Relaxed structures: CaCoGa4

Films of CaCoGa4 with (001) faces were cut to different thicknesses. Each has the bulk's composition, and bare surfaces. Indices refer to the conventional cell of the ordered crystal (Pmma). The in-plane lattice was held at the bulk's, and all atoms relaxed.

CaCoGa4 (Pmma), relaxed in PBEsol:
{"group": "Pmma", "cell": {"a": 7.627, "b": 3.888, "c": 6.746}, "sites": [["Ca", "2e", 0.25, 0, 0.3858], ["Co", "2e", 0.25, 0, 0.8153], ["Ga", "2a", 0, 0, 0], ["Ga", "2f", 0.25, 0.5, 0.0536], ["Ga", "4j", 0.0684, 0.5, 0.6935]]}

The (001) surface of CaCoGa4 (Pmma), 6.8 Å film, relaxed in r2SCAN:
12
Lattice="7.6492 0 0 0 3.9176 0 0 0 18.2113" pbc="T T F"
Ca 1.912 0 6.492
Ga 4.364 1.959 7.007
Ga 7.11 1.959 7.007
Co 5.737 0 7.813
Ga 1.912 1.959 8.801
Ga 0 0 9.106
Ga 3.825 0 9.106
Ga 5.737 1.959 9.41
Co 1.912 0 10.399
Ga 0.539 1.959 11.204
Ga 3.285 1.959 11.204
Ca 5.737 0 11.719

The (001) surface of CaCoGa4 (Pmma), 6.8 Å film, relaxed in PBEsol:
12
Lattice="7.6269 0 0 0 3.8883 0 0 0 18.2113" pbc="T T F"
Ca 1.907 0 6.509
Ga 4.338 1.944 7.012
Ga 7.102 1.944 7.012
Co 5.72 0 7.803
Ga 1.907 1.944 8.79
Ga 0 0 9.106
Ga 3.813 0 9.106
Ga 5.72 1.944 9.422
Co 1.907 0 10.409
Ga 0.525 1.944 11.199
Ga 3.289 1.944 11.199
Ca 5.72 0 11.702

The (001) surface of CaCoGa4 (Pmma), 13.5 Å film, relaxed in r2SCAN:
24
Lattice="7.6492 0 0 0 3.9176 0 0 0 24.9648" pbc="T T F"
Ca 1.912 0 6.498
Ga 4.388 1.959 6.953
Ga 7.086 1.959 6.953
Co 5.737 0 7.763
Ga 1.912 1.959 8.753
Ga 3.847 0 9.064
Ga 7.627 0 9.064
Ga 5.737 1.959 9.412
Co 1.912 0 10.292
Ga 0.505 1.959 11.14
Ga 3.319 1.959 11.14
Ca 5.737 0 11.755
Ca 1.912 0 13.209
Ga 4.33 1.959 13.825
Ga 7.144 1.959 13.825
Co 5.737 0 14.673
Ga 1.912 1.959 15.552
Ga 0.022 0 15.901
Ga 3.803 0 15.901
Ga 5.737 1.959 16.212
Co 1.912 0 17.202
Ga 0.563 1.959 18.012
Ga 3.262 1.959 18.012
Ca 5.737 0 18.467

The (001) surface of CaCoGa4 (Pmma), 13.5 Å film, relaxed in PBEsol:
24
Lattice="7.6269 0 0 0 3.8883 0 0 0 24.9648" pbc="T T F"
Ca 1.907 0 6.535
Ga 4.36 1.944 6.972
Ga 7.081 1.944 6.972
Co 5.72 0 7.773
Ga 1.907 1.944 8.769
Ga 3.832 0 9.08
Ga 7.609 0 9.08
Ga 5.72 1.944 9.43
Co 1.907 0 10.323
Ga 0.498 1.944 11.164
Ga 3.315 1.944 11.164
Ca 5.72 0 11.752
Ca 1.907 0 13.213
Ga 4.312 1.944 13.801
Ga 7.128 1.944 13.801
Co 5.72 0 14.642
Ga 1.907 1.944 15.534
Ga 0.018 0 15.885
Ga 3.795 0 15.885
Ga 5.72 1.944 16.196
Co 1.907 0 17.191
Ga 0.546 1.944 17.993
Ga 3.267 1.944 17.993
Ca 5.72 0 18.429

The (001) surface of CaCoGa4 (Pmma), 20.3 Å film, relaxed in r2SCAN:
36
Lattice="7.6492 0 0 0 3.9176 0 0 0 31.7182" pbc="T T F"
Ca 1.912 0 6.489
Ga 4.389 1.959 6.929
Ga 7.085 1.959 6.929
Co 5.737 0 7.756
Ga 1.912 1.959 8.74
Ga 3.842 0 9.052
Ga 7.632 0 9.052
Ga 5.737 1.959 9.387
Co 1.912 0 10.292
Ga 0.519 1.959 11.135
Ga 3.305 1.959 11.135
Ca 5.737 0 11.713
Ca 1.912 0 13.218
Ga 4.352 1.959 13.798
Ga 7.122 1.959 13.798
Co 5.737 0 14.616
Ga 1.912 1.959 15.496
Ga 0 0 15.859
Ga 3.825 0 15.859
Ga 5.737 1.959 16.222
Co 1.912 0 17.103
Ga 0.528 1.959 17.921
Ga 3.297 1.959 17.921
Ca 5.737 0 18.5
Ca 1.912 0 20.005
Ga 4.344 1.959 20.583
Ga 7.13 1.959 20.583
Co 5.737 0 21.426
Ga 1.912 1.959 22.331
Ga 0.017 0 22.666
Ga 3.807 0 22.666
Ga 5.737 1.959 22.978
Co 1.912 0 23.962
Ga 0.565 1.959 24.789
Ga 3.26 1.959 24.789
Ca 5.737 0 25.229

The (001) surface of CaCoGa4 (Pmma), 20.3 Å film, relaxed in PBEsol:
36
Lattice="7.6269 0 0 0 3.8883 0 0 0 31.7182" pbc="T T F"
Ca 1.907 0 6.549
Ga 4.361 1.944 6.97
Ga 7.08 1.944 6.97
Co 5.72 0 7.79
Ga 1.907 1.944 8.775
Ga 3.827 0 9.091
Ga 7.614 0 9.091
Ga 5.72 1.944 9.43
Co 1.907 0 10.346
Ga 0.511 1.944 11.18
Ga 3.302 1.944 11.18
Ca 5.72 0 11.732
Ca 1.907 0 13.241
Ga 4.33 1.944 13.795
Ga 7.11 1.944 13.795
Co 5.72 0 14.61
Ga 1.907 1.944 15.496
Ga 0 0 15.859
Ga 3.813 0 15.859
Ga 5.72 1.944 16.223
Co 1.907 0 17.109
Ga 0.517 1.944 17.923
Ga 3.297 1.944 17.923
Ca 5.72 0 18.477
Ca 1.907 0 19.986
Ga 4.324 1.944 20.538
Ga 7.116 1.944 20.538
Co 5.72 0 21.372
Ga 1.907 1.944 22.288
Ga 0.013 0 22.628
Ga 3.8 0 22.628
Ga 5.72 1.944 22.943
Co 1.907 0 23.928
Ga 0.547 1.944 24.748
Ga 3.266 1.944 24.748
Ca 5.72 0 25.17
